Relaxed structures from a DFT study of AlMe2Cl adsorbed on bare β-Si3N4(0001)

They can include metastable forms and reference structures, such as a clean host or a free molecule. Learned potentials proposed many of the starting structures, and made any amorphous part.

A slab (AlC2ClH24N60Si45), relaxed in r2SCAN+rVV10 with the first 60 atoms held:
133
Lattice="13.1581 0 0 -6.5791 11.3953 0 0 0 28" pbc="T T F"
H 10.907 0.976 5
H 6.859 1.361 5
H 1.971 1.461 5
H 4.328 4.775 5
H 0.28 5.159 5
H 8.55 5.26 5
H -2.251 8.573 5
H 6.859 8.957 5
H 1.971 9.058 5
H 4.546 1.866 5.36
H -0.657 2.727 5.36
H 9.268 3.005 5.359
H -2.033 5.664 5.36
H 5.922 6.525 5.36
H 2.689 6.803 5.359
H 4.546 9.463 5.36
H -0.657 10.323 5.36
H -3.89 10.602 5.359
N 8.772 0 6.197
Si 10.487 0.212 6.197
Si 7.731 1.379 6.197
Si 1.52 2.207 6.197
N -0.203 2.392 6.197
N 4.609 2.426 6.197
N 8.752 2.779 6.197
N 2.193 3.798 6.197
Si 3.908 4.011 6.197
Si 1.152 5.177 6.197
Si 8.099 6.006 6.197
N -1.97 6.225 6.197
N 6.376 6.191 6.197
N 2.173 6.577 6.197
N -4.386 7.597 6.197
Si -2.672 7.809 6.197
Si 7.731 8.975 6.197
Si 1.52 9.804 6.197
N -0.203 9.989 6.197
N 4.609 10.023 6.197
N -4.406 10.375 6.197
N 4.386 0 7.649
N 10.985 1.02 7.649
N 1.97 1.372 7.649
N 6.782 1.406 7.649
Si 5.059 1.591 7.649
Si -1.152 2.42 7.649
Si 9.251 3.586 7.649
N -2.193 3.799 7.649
N 4.406 4.818 7.649
N 0.203 5.205 7.649
N 8.549 5.171 7.649
Si -1.52 5.389 7.649
Si 5.427 6.218 7.649
Si 2.672 7.384 7.649
N 4.386 7.597 7.649
N -2.173 8.617 7.649
N 1.97 8.969 7.649
N 6.782 9.003 7.649
Si 5.059 9.188 7.649
Si -1.152 10.017 7.649
Si -3.908 11.183 7.649
Si 10.501 0.184 9.072
Si 7.752 1.39 9.067
Si 1.484 2.206 9.069
N -0.236 2.37 9.115
N 4.647 2.419 9.11
N 8.738 2.818 9.11
N 2.186 3.797 9.125
Si 3.918 3.982 9.065
Si 1.157 5.198 9.094
Si 8.071 6.009 9.069
N -1.931 6.218 9.11
N 6.348 6.157 9.113
N 2.171 6.601 9.111
N 8.769 7.598 9.115
Si -2.659 7.79 9.071
Si 7.747 9.003 9.07
Si 1.485 9.787 9.119
N -0.233 9.954 9.11
N 4.658 10.011 9.117
N -4.423 10.415 9.109
N 2.202 11.382 9.121
N 10.918 1.023 10.546
N 6.816 1.322 10.526
N 2.012 1.422 10.53
N 4.331 4.824 10.537
N 8.593 5.246 10.544
N -2.274 8.647 10.531
N 6.82 8.933 10.549
N 4.384 0.003 10.57
Si 5.095 1.567 10.624
Si -1.181 2.413 10.635
Si 9.233 3.61 10.636
N 10.953 3.801 10.593
N 0.224 5.173 10.578
Si -1.526 5.385 10.631
Si 5.42 6.191 10.632
Si 2.703 7.423 10.567
N 4.408 7.596 10.609
N 1.994 8.999 10.59
Si 5.091 9.189 10.638
Si -1.154 10.017 10.642
Si -3.897 11.203 10.624
Si 7.961 1.451 11.768
Si 1.346 2.326 11.785
Si 3.879 3.732 11.75
Si 7.914 6.169 11.791
Si -2.712 7.605 11.785
Si -5.198 9.082 11.792
Si 3.832 11.367 11.78
Si 1.229 5.176 11.939
N -0.234 2.428 12.033
N 4.672 2.377 12.038
N 8.725 2.836 12.032
N -1.984 6.202 12.028
N 2.251 6.515 11.964
Si 1.356 9.8 12.038
N -0.266 9.927 12.03
N 4.636 9.996 12.046
N -4.396 10.442 12.044
N 6.331 6.176 12.052
N 8.76 0.013 12.228
N 2.22 3.755 12.22
N -4.394 7.615 12.264
H 3.045 8.704 13.468
C 1.98 8.966 13.633
Al 2.489 6.81 13.717
H 1.192 8.219 13.867
Cl 0.476 5.521 13.961
H 1.981 9.653 14.478
H 4.783 6.711 14.691
C 3.807 6.356 15.033
H 3.877 5.273 15.164
H 3.605 6.795 16.012

A slab (AlC2ClH24N60Si45), relaxed in r2SCAN+rVV10 with the first 60 atoms held:
133
Lattice="13.1581 0 0 -6.5791 11.3953 0 0 0 28" pbc="T T F"
H 10.907 0.976 5
H 6.859 1.361 5
H 1.971 1.461 5
H 4.328 4.775 5
H 0.28 5.159 5
H 8.55 5.26 5
H -2.251 8.573 5
H 6.859 8.957 5
H 1.971 9.058 5
H 4.546 1.866 5.36
H -0.657 2.727 5.36
H 9.268 3.005 5.359
H -2.033 5.664 5.36
H 5.922 6.525 5.36
H 2.689 6.803 5.359
H 4.546 9.463 5.36
H -0.657 10.323 5.36
H -3.89 10.602 5.359
N 8.772 0 6.197
Si 10.487 0.212 6.197
Si 7.731 1.379 6.197
Si 1.52 2.207 6.197
N -0.203 2.392 6.197
N 4.609 2.426 6.197
N 8.752 2.779 6.197
N 2.193 3.798 6.197
Si 3.908 4.011 6.197
Si 1.152 5.177 6.197
Si 8.099 6.006 6.197
N -1.97 6.225 6.197
N 6.376 6.191 6.197
N 2.173 6.577 6.197
N -4.386 7.597 6.197
Si -2.672 7.809 6.197
Si 7.731 8.975 6.197
Si 1.52 9.804 6.197
N -0.203 9.989 6.197
N 4.609 10.023 6.197
N -4.406 10.375 6.197
N 4.386 0 7.649
N 10.985 1.02 7.649
N 1.97 1.372 7.649
N 6.782 1.406 7.649
Si 5.059 1.591 7.649
Si -1.152 2.42 7.649
Si 9.251 3.586 7.649
N -2.193 3.799 7.649
N 4.406 4.818 7.649
N 0.203 5.205 7.649
N 8.549 5.171 7.649
Si -1.52 5.389 7.649
Si 5.427 6.218 7.649
Si 2.672 7.384 7.649
N 4.386 7.597 7.649
N -2.173 8.617 7.649
N 1.97 8.969 7.649
N 6.782 9.003 7.649
Si 5.059 9.188 7.649
Si -1.152 10.017 7.649
Si -3.908 11.183 7.649
Si 10.507 0.183 9.076
Si 7.762 1.393 9.062
Si 1.469 2.214 9.066
N -0.243 2.337 9.117
N 4.63 2.409 9.104
N 8.735 2.813 9.1
N 2.193 3.792 9.119
Si 3.914 3.995 9.072
Si 1.17 5.213 9.072
Si 8.073 6.011 9.071
N -1.935 6.2 9.105
N 6.346 6.183 9.111
N 2.166 6.627 9.118
N -4.385 7.609 9.125
Si -2.641 7.768 9.116
Si 7.745 8.994 9.08
Si 1.517 9.788 9.132
N -0.209 9.996 9.075
N 4.669 10.013 9.123
N -4.401 10.413 9.11
N 2.203 11.381 9.116
N 6.812 1.348 10.519
N 4.333 4.832 10.538
N 0.228 5.09 10.516
N 8.606 5.233 10.522
Si -1.128 9.95 10.51
N 10.871 1.016 10.553
N 1.976 1.417 10.554
Si 5.119 1.645 10.609
Si -1.206 2.382 10.639
Si 9.241 3.608 10.626
N 10.953 3.77 10.563
Si -1.516 5.352 10.627
Si 5.403 6.228 10.638
N 4.387 7.631 10.601
N -2.175 8.584 10.575
N 6.88 9.051 10.61
Si -3.926 11.233 10.566
N 4.388 0.012 10.713
Si 2.651 7.44 10.658
N 1.852 9.01 10.653
Si 5.099 9.209 10.675
Si 7.958 1.467 11.775
Si 1.294 2.359 11.804
Si 3.839 3.797 11.787
Si 1.326 5.244 11.79
Si 7.942 6.168 11.767
Si -5.069 9.007 11.807
Si 3.775 11.357 11.792
N -0.281 2.355 12.048
N 4.622 2.414 12.006
N 8.726 2.847 12.028
N -1.846 6.15 12.022
N 6.357 6.198 12.014
N 2.246 6.527 12.013
N -0.413 10.138 12.034
N -4.111 10.347 12.043
Si -2.483 7.641 12.09
N 4.626 10.025 12.054
N 8.696 0.009 12.238
N -4.326 7.556 12.23
Si 1.269 9.79 12.164
N 2.167 3.778 12.258
Al -2.162 10.749 12.654
C 1.729 8.955 13.736
C -2.118 8.406 13.761
H 2.803 8.777 13.786
H 1.221 8.002 13.867
H -1.06 8.503 13.987
H -2.663 9.263 14.176
H -2.51 7.584 14.374
Cl 4.349 0.379 14.487
H 1.447 9.635 14.547

A slab (AlC2ClH24N60Si45), relaxed in r2SCAN+rVV10 with the first 60 atoms held:
133
Lattice="13.1581 0 0 -6.5791 11.3953 0 0 0 28" pbc="T T F"
H 10.907 0.976 5
H 6.859 1.361 5
H 1.971 1.461 5
H 4.328 4.775 5
H 0.28 5.159 5
H 8.55 5.26 5
H -2.251 8.573 5
H 6.859 8.957 5
H 1.971 9.058 5
H 4.546 1.866 5.36
H -0.657 2.727 5.36
H 9.268 3.005 5.359
H -2.033 5.664 5.36
H 5.922 6.525 5.36
H 2.689 6.803 5.359
H 4.546 9.463 5.36
H -0.657 10.323 5.36
H -3.89 10.602 5.359
N 8.772 0 6.197
Si 10.487 0.212 6.197
Si 7.731 1.379 6.197
Si 1.52 2.207 6.197
N -0.203 2.392 6.197
N 4.609 2.426 6.197
N 8.752 2.779 6.197
N 2.193 3.798 6.197
Si 3.908 4.011 6.197
Si 1.152 5.177 6.197
Si 8.099 6.006 6.197
N -1.97 6.225 6.197
N 6.376 6.191 6.197
N 2.173 6.577 6.197
N -4.386 7.597 6.197
Si -2.672 7.809 6.197
Si 7.731 8.975 6.197
Si 1.52 9.804 6.197
N -0.203 9.989 6.197
N 4.609 10.023 6.197
N -4.406 10.375 6.197
N 4.386 0 7.649
N 10.985 1.02 7.649
N 1.97 1.372 7.649
N 6.782 1.406 7.649
Si 5.059 1.591 7.649
Si -1.152 2.42 7.649
Si 9.251 3.586 7.649
N -2.193 3.799 7.649
N 4.406 4.818 7.649
N 0.203 5.205 7.649
N 8.549 5.171 7.649
Si -1.52 5.389 7.649
Si 5.427 6.218 7.649
Si 2.672 7.384 7.649
N 4.386 7.597 7.649
N -2.173 8.617 7.649
N 1.97 8.969 7.649
N 6.782 9.003 7.649
Si 5.059 9.188 7.649
Si -1.152 10.017 7.649
Si -3.908 11.183 7.649
N 8.793 0.01 9.102
Si 10.516 0.195 9.075
Si 7.76 1.398 9.062
Si 1.49 2.194 9.073
N -0.235 2.361 9.114
N 4.659 2.414 9.118
N 8.74 2.828 9.12
N 2.192 3.776 9.098
Si 3.909 3.978 9.063
Si 1.154 5.166 9.101
Si 8.068 6.022 9.062
N -1.938 6.239 9.105
N 6.339 6.154 9.118
N 2.143 6.602 9.105
N 8.751 7.61 9.098
Si -2.684 7.811 9.1
Si 7.732 9.008 9.074
Si 1.528 9.813 9.098
N -0.207 9.955 9.103
N 4.649 10.011 9.115
N -4.418 10.417 9.114
N 10.9 1.087 10.534
N 6.825 1.288 10.531
N 2.065 1.413 10.531
N 4.282 4.841 10.531
N 0.21 5.021 10.535
N 8.63 5.269 10.53
N -2.332 8.698 10.535
N 6.77 8.9 10.534
Si 5.105 1.581 10.638
Si -1.153 2.454 10.644
Si 9.239 3.638 10.639
Si -1.475 5.424 10.594
Si 5.393 6.183 10.639
Si 2.627 7.397 10.599
N 2.114 9.065 10.55
Si 5.036 9.169 10.645
Si -1.157 9.968 10.582
Si -3.885 11.171 10.642
N -2.203 3.857 10.682
N 4.343 7.561 10.673
N -2.144 11.379 10.674
Si 10.441 0.036 11.776
Si 7.958 1.512 11.762
Si 1.39 2.339 11.775
Si 3.895 3.747 11.76
Si 7.879 6.152 11.758
Si 7.914 9.02 11.776
N -1.559 6.584 11.893
N 1.669 6.733 11.88
N -0.109 9.478 11.883
N -0.193 2.358 12.02
N 4.735 2.415 12.043
N 8.706 2.896 12.047
N 6.306 6.095 12.042
Al 0.015 7.6 11.955
Si 1.558 9.826 12.03
N 4.624 10.046 12.016
N -4.441 10.385 12.018
Si 1.086 5.119 12.072
Si -2.677 7.892 12.076
N 8.756 0.068 12.196
N 2.253 3.775 12.199
N 8.732 7.556 12.201
H -0.813 4.502 13.573
H -2.329 9.853 13.574
C 0.147 5.002 13.681
C -2.307 8.771 13.679
Cl 2.075 9.008 13.853
H -0.027 5.975 14.149
H -1.345 8.497 14.123
H 0.761 4.416 14.369
H -3.088 8.483 14.388

The free adsorbate (AlC2ClH6), relaxed in r2SCAN+rVV10:
10
AlC2ClH6
Al -0.46 -0.39 -0.072
C 1.156 -1.041 0.774
H 1.934 -0.279 0.85
H 1.571 -1.891 0.226
H 0.947 -1.405 1.784
C -0.751 1.416 -0.709
H -0.112 1.625 -1.573
H -0.482 2.154 0.052
H -1.782 1.6 -1.011
Cl -2.02 -1.79 -0.32
